Relaxed structures: C2/c Bi2Se3O10(11-1) on F-43m AlSb(110)

2 cells of Bi2Se3O10(11-1) on 6 of AlSb(110), with [1-10] along [1-10]; the film is strained by +3.7% and −2.5% in the plane and +0.7% along its normal. The learned potential PET-MAD placed the film on the substrate, for up to three pairs of terminations. DFT then relaxed up to 6 Å on each side of the interface, with the rest of the substrate held and the rest of the film rigid, and the same atoms of each slab alone.

The interface (66 Al, 32 Bi, 160 O, 66 Sb and 48 Se atoms), relaxed in r2SCAN+rVV10:
372
Lattice="-8.7189 0 0 -4.3594 -18.4956 0 0 0 60.48" pbc="T T F"
Sb -10.903 -16.761 7.07
Sb -6.543 -16.761 7.07
Sb -10.903 -10.596 7.07
Sb -6.543 -10.596 7.07
Sb -6.543 -4.431 7.07
Sb -2.184 -4.431 7.07
Al -8.726 -18.009 7.88
Al -4.366 -18.009 7.88
Al -8.726 -11.844 7.88
Al -4.366 -11.844 7.88
Al -8.726 -5.679 7.88
Al -4.366 -5.679 7.88
Al -10.896 -15.44 9.398
Al -6.537 -15.44 9.398
Al -10.896 -9.275 9.398
Al -6.537 -9.275 9.398
Al -6.537 -3.109 9.398
Al -2.177 -3.109 9.398
Sb -8.717 -13.889 9.536
Sb -4.357 -13.889 9.536
Sb -8.717 -7.724 9.536
Sb -4.357 -7.724 9.536
Sb -8.717 -1.559 9.536
Sb -4.357 -1.559 9.536
Al -8.72 -18.475 11.696
Al -4.36 -18.475 11.696
Sb -10.897 -16.925 11.651
Sb -6.538 -16.925 11.651
Al -8.72 -12.31 11.696
Al -4.36 -12.31 11.696
Sb -10.897 -10.76 11.651
Sb -6.538 -10.76 11.651
Al -8.72 -6.145 11.696
Al -4.36 -6.145 11.696
Sb -6.538 -4.595 11.651
Sb -2.178 -4.595 11.651
Al -10.899 -15.413 13.853
Al -6.539 -15.413 13.853
Sb -8.719 -13.872 13.853
Sb -4.359 -13.872 13.853
Al -6.539 -9.248 13.853
Al -2.18 -9.248 13.853
Sb -8.719 -7.707 13.853
Sb -4.359 -7.707 13.853
Al -6.539 -3.083 13.853
Al -2.18 -3.083 13.853
Sb -8.719 -1.541 13.853
Sb -4.359 -1.541 13.853
Sb -10.899 -16.954 16.033
Sb -6.539 -16.954 16.033
Al -8.719 -12.33 16.033
Al -4.359 -12.33 16.033
Sb -10.899 -10.789 16.033
Sb -6.539 -10.789 16.033
Al -8.719 -6.165 16.033
Al -4.359 -6.165 16.033
Sb -6.539 -4.624 16.033
Sb -2.18 -4.624 16.033
Al -4.359 0 16.033
Al 0 0 16.033
Al -10.899 -15.413 18.212
Al -6.539 -15.413 18.212
Sb -8.719 -13.872 18.212
Sb -4.359 -13.872 18.212
Al -6.539 -9.248 18.212
Al -2.18 -9.248 18.212
Sb -8.719 -7.707 18.212
Sb -4.359 -7.707 18.212
Al -6.539 -3.083 18.212
Al -2.18 -3.083 18.212
Sb -8.719 -1.541 18.212
Sb -4.359 -1.541 18.212
Sb -10.899 -16.954 20.392
Sb -6.539 -16.954 20.392
Al -8.719 -12.33 20.392
Al -4.359 -12.33 20.392
Sb -10.899 -10.789 20.392
Sb -6.539 -10.789 20.392
Al -8.719 -6.165 20.392
Al -4.359 -6.165 20.392
Sb -6.539 -4.624 20.392
Sb -2.18 -4.624 20.392
Al -4.359 0 20.392
Al 0 0 20.392
Al -10.899 -15.413 22.572
Al -6.539 -15.413 22.572
Sb -8.719 -13.872 22.572
Sb -4.359 -13.872 22.572
Al -6.539 -9.248 22.572
Al -2.18 -9.248 22.572
Sb -8.719 -7.707 22.572
Sb -4.359 -7.707 22.572
Al -6.539 -3.083 22.572
Al -2.18 -3.083 22.572
Sb -8.719 -1.541 22.572
Sb -4.359 -1.541 22.572
Sb -10.892 -16.995 24.696
Sb -6.52 -17.019 24.678
Al -8.677 -12.299 24.727
Al -4.328 -12.228 24.661
Al -8.683 -6.123 24.702
Sb -10.86 -10.735 24.761
Sb -6.521 -10.71 24.833
Al -4.348 -6.192 24.759
Sb -6.478 -4.604 24.788
Sb -2.173 -4.621 24.762
Al -8.689 -0.043 24.765
Al -4.354 -0.043 24.784
Al -6.353 -15.461 26.801
Al -10.887 -15.418 26.817
Sb -8.639 -14.027 26.77
Sb -4.298 -13.819 26.769
Sb -8.78 -7.667 26.848
Al -2.109 -3.049 26.933
Sb -8.583 -1.618 26.921
Al -2.207 -9.262 27.005
Sb -4.394 -7.688 27.027
Sb -4.269 -1.479 27.046
Al -6.634 -9.219 27.123
Al -6.425 -3.148 27.062
Al -8.948 -12.141 28.524
Al -4.465 -11.928 28.569
Al -4.434 -5.553 28.623
Al -8.211 -18.054 28.945
Al -8.776 -6.056 28.948
Sb -10.613 -16.827 29.001
Sb -5.927 -16.726 29.014
Al -8.315 -0.039 29.035
Sb -2.139 -4.391 29.239
Sb -6.793 -10.87 29.33
Sb -10.99 -10.684 29.28
Sb -6.659 -4.432 29.455
O -9.145 -7.464 30.021
O -8.177 -0.902 30.634
O -3.697 -0.245 30.588
O -4.801 -9.367 31.084
Bi -12.236 -15.743 31.37
Bi -1.76 -2.159 31.545
Se -8.897 -7.772 31.654
Bi -5.218 -7.055 31.701
O -7.695 -16.088 31.751
O -7.291 -8.142 31.774
Se -6.779 -0.633 31.752
Se -7.651 -17.701 31.938
O -10.564 -14.356 31.859
O -9.385 -12.069 31.943
O -9.648 -9.161 32.053
O -3.709 -2.752 32.234
O -6.144 -18.265 32.282
O -11.5 -17.544 32.279
O -3.742 -5.402 32.305
Se -3.774 -9.754 32.367
Bi -7.688 -10.854 32.526
O -9.369 -6.459 32.479
O -6.793 -12.893 32.618
O -9.544 -3.7 32.704
Se -10.516 -12.971 32.888
O -8.838 -18.107 32.968
O -3.798 -8.105 32.97
O -7.237 -1.506 33.106
Se -4.323 -4.022 33.187
O -4.888 -10.614 33.367
O -6.111 -6.325 33.544
O -3.949 -15.447 33.594
Se -8.419 -3.914 33.973
Se -6.036 -13.324 34.073
O -9.625 -13.538 34.2
Bi -2.325 -6.318 34.411
Bi -8.954 -15.765 34.472
O -3.254 -4.247 34.499
O -2.889 -1.42 34.543
O -12.924 -17.915 34.634
O -9.088 -10.664 34.578
O -6.382 -8.746 34.604
O -7.025 -14.528 34.725
O -2.788 -9.487 34.934
O -9.194 -5.135 34.865
O -8.812 -2.629 35.047
Se -4.173 -16.278 35.055
O -6.548 -11.942 35.068
O -9.314 -8.004 35.129
Se -6.344 -7.115 35.061
O -7.245 -17.224 35.171
O -9.547 -18.44 35.316
O -3.625 -12.399 35.408
Se -9.936 -9.498 35.407
O -5.872 -3.192 35.399
Se -3.554 -0.241 35.438
Bi -7.312 -0.989 35.511
Bi -5.035 -10.296 35.601
O -11.234 -16.134 35.688
O -4.71 -6.995 35.683
O -8.808 -15.318 36.661
O -2.269 -6.07 36.661
Bi -8.505 -12.098 36.848
Bi -1.966 -2.85 36.848
Se -3.506 -12.936 36.958
O -9.816 -9.936 36.994
Se -5.686 -3.688 36.958
O -3.276 -0.688 36.994
O -4.226 -14.383 37.247
O -6.406 -5.135 37.247
Se -7.252 -15.238 37.445
O -10.668 -13.149 37.441
O -6.907 -10.519 37.364
Se -9.431 -5.991 37.445
O -4.128 -3.902 37.441
O -0.368 -1.271 37.364
O -4.146 -17.29 37.546
O -6.326 -8.042 37.546
O -4.216 -11.734 37.833
O -6.396 -2.487 37.833
Bi -11.085 -15.951 37.948
O -7.197 -13.602 37.885
Bi -4.545 -6.703 37.948
O -9.377 -4.354 37.885
O -10.253 -18.047 38.068
O -3.713 -8.799 38.068
Se -5.083 -18.414 38.425
Se -7.263 -9.166 38.425
O -7.731 -16.03 38.875
O -9.91 -6.782 38.875
O -8.852 -11.609 38.976
O -2.312 -2.361 38.976
Se -9.311 -18.469 39.418
Se -2.772 -9.222 39.418
O -6.319 -9.589 39.772
O -8.499 -0.341 39.772
Bi -5.49 -11.687 39.902
Bi -7.67 -2.439 39.902
O -12.363 -15.901 40.015
O -9.381 -14.036 39.967
O -5.824 -6.653 40.015
O -2.842 -4.788 39.967
O -3.714 -10.344 40.293
O -5.894 -1.096 40.293
O -5.909 -14.48 40.416
Se -9.327 -12.4 40.409
O -8.088 -5.232 40.416
Se -2.788 -3.153 40.409
O -9.668 -17.118 40.478
O -3.128 -7.87 40.478
O -3.63 -13.253 40.598
O -5.809 -4.005 40.598
O -6.751 -17.701 40.854
Se -4.349 -14.7 40.891
O -8.931 -8.453 40.854
Se -6.529 -5.452 40.891
Bi -8.072 -15.539 41.004
Bi -1.533 -6.291 41.004
O -7.77 -12.322 41.192
O -1.231 -3.074 41.192
O -5.399 -11.332 42.127
O -7.579 -2.084 42.127
Bi -11.636 -17.36 42.314
Bi -5.096 -8.112 42.314
Se -6.637 -18.197 42.424
Se -8.816 -8.95 42.424
O -4.227 -15.198 42.46
O -6.407 -5.95 42.46
O -9.536 -10.397 42.712
O -2.997 -1.149 42.712
O -10.037 -15.781 42.83
O -3.498 -6.533 42.83
O -5.079 -18.411 42.907
Se -3.843 -11.252 42.91
O -7.259 -9.163 42.907
Se -6.022 -2.004 42.91
O -9.456 -13.303 43.012
O -2.917 -4.056 43.012
O -7.346 -16.996 43.299
O -9.526 -7.748 43.299
Bi -7.676 -11.964 43.414
O -3.788 -9.616 43.35
Bi -1.137 -2.717 43.414
O -5.968 -0.368 43.35
O -6.844 -14.061 43.533
O -9.023 -4.813 43.533
Se -10.393 -14.428 43.89
Se -3.854 -5.18 43.89
O -4.322 -12.044 44.341
O -6.501 -2.796 44.341
O -11.982 -16.87 44.442
O -5.443 -7.623 44.442
Se -5.902 -14.483 44.884
Se -8.082 -5.235 44.884
O -9.45 -14.851 45.238
O -2.91 -5.603 45.238
Bi -8.621 -16.949 45.367
O -5.972 -10.05 45.432
Bi -2.081 -7.701 45.367
O -8.152 -0.802 45.432
O -8.954 -11.915 45.481
O -2.415 -2.667 45.481
O -6.844 -15.606 45.759
O -9.024 -6.358 45.759
Se -12.457 -17.662 45.874
O -6.259 -13.132 45.944
O -2.5 -10.494 45.881
Se -5.918 -8.414 45.874
O -8.438 -3.884 45.944
O -4.679 -1.246 45.881
O -8.94 -9.267 46.063
O -2.401 -0.019 46.063
O -3.342 -13.715 46.32
O -5.522 -4.467 46.32
Se -9.659 -10.713 46.357
Se -3.12 -1.466 46.357
Bi -4.663 -11.553 46.47
Bi -6.843 -2.305 46.47
O -10.9 -17.583 46.658
O -4.361 -8.336 46.658
O -8.403 -16.634 47.658
Bi -8.188 -13.428 47.709
O -1.864 -7.386 47.658
Bi -1.649 -4.18 47.709
Se -11.949 -14.275 47.865
O -9.52 -11.264 47.898
Se -5.41 -5.027 47.865
O -2.981 -2.016 47.898
O -3.915 -15.737 48.109
O -6.707 -11.832 48.136
O -6.094 -6.489 48.109
O -8.887 -2.584 48.136
Se -6.771 -16.498 48.266
Se -8.95 -7.25 48.266
O -10.414 -14.33 48.413
O -6.056 -9.397 48.426
O -3.874 -5.082 48.413
O -8.236 -0.149 48.426
O -4.114 -13.09 48.693
O -6.294 -3.842 48.693
O -6.757 -14.868 48.757
O -8.937 -5.62 48.757
O -3.437 -10.253 48.936
O -5.617 -1.005 48.936
Bi -10.833 -17.4 49
Bi -4.293 -8.152 49
Se -6.98 -10.54 49.29
Se -0.441 -1.292 49.29
O -6.923 -17.297 49.783
O -9.103 -8.049 49.783
O -8.457 -13.024 49.903
O -1.918 -3.776 49.903
Se -11.154 -10.591 50.281
Se -4.615 -1.343 50.281
O -5.948 -11.027 50.522
O -8.128 -1.78 50.522
O -9.246 -15.607 50.575
O -2.707 -6.359 50.575
Bi -4.964 -13.063 50.718
Bi -7.144 -3.815 50.718
O -12.345 -17.309 50.787
O -5.806 -8.062 50.787
O -9.255 -18.391 51.13
O -12.028 -14.65 51.086
O -2.715 -9.143 51.13
O -5.489 -5.402 51.086
Se -9.116 -13.958 51.161
O -3.311 -11.786 51.19
Se -2.577 -4.71 51.161
O -5.491 -2.538 51.19
Bi -7.658 -16.64 51.691
Bi -9.837 -7.392 51.691
Se -3.818 -16.059 51.852
Se -5.998 -6.812 51.852
O -5.461 -15.785 52.035
O -7.64 -6.537 52.035
O -7.712 -14.324 52.053
O -9.892 -5.076 52.053
O -11.784 -16.28 53.248
O -5.245 -7.032 53.248

The strained slab of C2/c Bi2Se3O10(11-1) alone (32 Bi, 160 O and 48 Se atoms), relaxed in r2SCAN+rVV10:
240
Lattice="-8.7189 0 0 -4.3594 -18.4956 0 0 0 38.4" pbc="T T F"
O -6.749 -16.663 7.562
O -10.369 -7.591 7.754
O -7.86 -7.962 8.796
O -5.612 -9.473 8.93
O -7.929 -0.293 8.93
Se -7.077 -16.981 9.098
Se -9.485 -7.734 9.079
Bi -5.625 -7.19 9.244
Bi -12.298 -16.428 9.301
O -7.817 -18.463 9.371
O -10.762 -14.546 9.495
O -9.938 -12.018 9.643
Se -4.154 -9.847 9.742
O -3.486 -2.816 9.739
Se -6.436 -0.626 9.671
O -7.928 -15.782 9.837
O -3.985 -5.467 9.814
O -9.929 -9.118 9.941
O -5.651 -17.206 9.971
O -9.629 -6.456 10.126
Bi -1.826 -1.525 10.134
O -10.617 -17.478 10.243
Bi -8.323 -10.748 10.166
O -4.006 -8.216 10.339
O -7.278 -12.763 10.391
O -9.495 -3.506 10.403
Se -10.875 -13.213 10.508
Se -4.312 -4.031 10.66
O -4.726 -10.806 11.026
O -6.893 -1.565 11.017
O -6.363 -6.543 11.144
O -3.873 -15.622 11.266
Se -6.254 -13.289 11.603
Se -8.45 -4.007 11.618
O -9.828 -13.659 11.802
Bi -8.984 -15.701 11.942
Bi -2.395 -6.415 11.925
O -3.274 -4.325 11.991
O -12.911 -18.124 12.171
O -9.131 -10.739 12.216
O -6.467 -8.948 12.186
O -2.583 -1.44 12.194
O -7.15 -14.502 12.411
O -9.358 -5.154 12.505
O -4.97 -0.176 12.519
O -2.808 -9.453 12.55
Se -4.201 -16.511 12.704
Se -6.465 -7.319 12.684
O -7.099 -17.304 12.812
O -6.524 -12.035 12.796
O -9.286 -8.075 12.817
O -8.707 -2.722 12.775
O -3.67 -12.546 13.018
O -5.863 -3.3 13.018
Se -9.982 -9.531 13.057
Se -3.435 -0.263 13.063
Bi -5.034 -10.404 13.201
Bi -7.199 -1.131 13.19
O -11.289 -16.409 13.337
O -4.823 -7.153 13.259
O -8.847 -15.469 14.268
O -2.308 -6.221 14.268
Bi -8.544 -12.249 14.455
Bi -2.005 -3.001 14.455
Se -3.545 -13.087 14.565
O -9.855 -10.088 14.601
Se -5.725 -3.839 14.565
O -3.315 -0.84 14.601
O -4.265 -14.534 14.854
O -6.445 -5.287 14.854
O -10.707 -13.301 15.048
O -6.946 -10.67 14.971
O -4.168 -4.053 15.048
O -0.407 -1.423 14.971
Se -7.291 -15.39 15.051
Se -9.47 -6.142 15.051
O -4.185 -17.441 15.153
O -6.365 -8.193 15.153
O -4.255 -11.886 15.44
O -6.435 -2.638 15.44
O -7.236 -13.754 15.492
O -9.416 -4.506 15.492
Bi -11.124 -16.102 15.555
Bi -4.585 -6.854 15.555
O -10.292 -18.198 15.675
O -3.752 -8.95 15.675
Se -7.302 -9.318 16.031
Se -0.763 -0.07 16.031
O -7.77 -16.181 16.482
O -9.949 -6.934 16.482
O -8.891 -11.76 16.583
O -2.352 -2.512 16.583
Se -2.811 -9.373 17.025
Se -4.991 -0.125 17.025
O -6.358 -9.74 17.379
O -8.538 -0.493 17.379
Bi -5.529 -11.838 17.509
Bi -7.709 -2.591 17.509
O -12.402 -16.052 17.622
O -9.42 -14.187 17.573
O -5.863 -6.804 17.622
O -2.881 -4.94 17.573
O -3.753 -10.495 17.9
O -5.933 -1.248 17.9
O -5.948 -14.632 18.023
Se -9.366 -12.552 18.016
O -8.127 -5.384 18.023
Se -2.827 -3.304 18.016
O -9.707 -17.269 18.085
O -3.167 -8.021 18.085
O -3.669 -13.404 18.205
O -5.848 -4.156 18.205
O -6.79 -17.852 18.461
Se -4.389 -14.851 18.498
O -8.97 -8.604 18.461
Se -6.568 -5.603 18.498
Bi -8.111 -15.69 18.611
Bi -1.572 -6.442 18.611
O -7.809 -12.473 18.799
O -1.27 -3.225 18.799
O -5.438 -11.483 19.734
O -7.618 -2.235 19.734
Bi -11.674 -17.511 19.921
Bi -5.135 -8.263 19.921
Se -6.676 -18.349 20.031
Se -8.855 -9.101 20.031
O -4.266 -15.349 20.066
O -6.446 -6.101 20.066
O -9.575 -10.548 20.319
O -3.036 -1.3 20.319
O -10.076 -15.932 20.437
O -3.537 -6.684 20.437
Se -3.882 -11.404 20.517
O -7.298 -9.315 20.514
Se -6.061 -2.156 20.517
O -0.759 -0.067 20.514
O -9.495 -13.455 20.619
O -2.956 -4.207 20.619
O -7.385 -17.147 20.906
O -9.565 -7.9 20.906
Bi -7.715 -12.116 21.021
O -3.827 -9.767 20.957
Bi -1.176 -2.868 21.021
O -6.007 -0.52 20.957
O -6.883 -14.212 21.14
O -9.062 -4.964 21.14
Se -10.432 -14.579 21.497
Se -3.893 -5.331 21.497
O -4.361 -12.195 21.948
O -6.54 -2.948 21.948
O -12.021 -17.022 22.049
O -5.482 -7.774 22.049
Se -5.941 -14.635 22.491
Se -8.121 -5.387 22.491
O -9.489 -15.002 22.844
O -2.95 -5.754 22.844
Bi -8.66 -17.1 22.974
O -6.011 -10.201 23.039
Bi -2.12 -7.852 22.974
O -8.191 -0.953 23.039
O -8.993 -12.066 23.087
O -2.454 -2.818 23.087
O -6.883 -15.757 23.366
O -9.063 -6.509 23.366
Se -12.496 -17.813 23.481
O -2.539 -10.645 23.488
Se -5.957 -8.566 23.481
O -4.718 -1.398 23.488
O -6.298 -13.283 23.55
O -8.477 -4.035 23.55
O -8.979 -9.418 23.67
O -2.439 -0.17 23.67
O -3.381 -13.866 23.927
O -5.561 -4.618 23.927
Se -9.698 -10.865 23.964
Se -3.159 -1.617 23.964
Bi -4.702 -11.704 24.076
Bi -6.882 -2.456 24.076
O -10.939 -17.735 24.264
O -4.4 -8.487 24.264
O -8.442 -16.785 25.265
Bi -8.227 -13.579 25.316
O -1.903 -7.537 25.265
Bi -1.688 -4.331 25.316
Se -11.988 -14.426 25.472
O -9.559 -11.415 25.505
Se -5.449 -5.178 25.472
O -3.02 -2.168 25.505
O -3.954 -15.888 25.715
O -6.747 -11.983 25.742
O -6.133 -6.641 25.715
O -8.926 -2.735 25.742
Se -6.809 -16.649 25.872
Se -8.989 -7.401 25.872
O -10.453 -14.481 26.02
O -6.095 -9.548 26.032
O -3.913 -5.234 26.02
O -8.275 -0.3 26.032
O -4.154 -13.241 26.3
O -6.333 -3.994 26.3
O -6.796 -15.019 26.364
O -8.976 -5.772 26.364
O -3.476 -10.404 26.543
O -5.656 -1.156 26.543
Bi -10.872 -17.551 26.607
Bi -4.332 -8.303 26.607
Se -7.019 -10.691 26.897
Se -0.48 -1.444 26.897
O -6.962 -17.448 27.39
O -9.142 -8.2 27.39
O -8.496 -13.175 27.51
O -1.957 -3.927 27.51
Se -11.193 -10.742 27.888
Se -4.654 -1.495 27.888
O -5.987 -11.179 28.129
O -8.167 -1.931 28.129
O -9.285 -15.758 28.182
O -2.746 -6.51 28.182
Bi -5.003 -13.214 28.325
Bi -7.183 -3.966 28.325
O -12.384 -17.461 28.394
O -5.845 -8.213 28.394
O -12.067 -14.801 28.692
O -2.754 -9.294 28.737
O -5.528 -5.553 28.692
O -4.934 -0.046 28.737
Se -9.155 -14.109 28.768
O -3.35 -11.937 28.796
Se -2.616 -4.862 28.768
O -5.53 -2.689 28.796
Bi -7.697 -16.791 29.298
Bi -9.876 -7.543 29.298
Se -3.857 -16.211 29.459
Se -6.037 -6.963 29.459
O -5.5 -15.936 29.642
O -7.679 -6.688 29.642
O -7.751 -14.475 29.66
O -9.931 -5.227 29.66
O -11.823 -16.431 30.854
O -5.284 -7.184 30.854
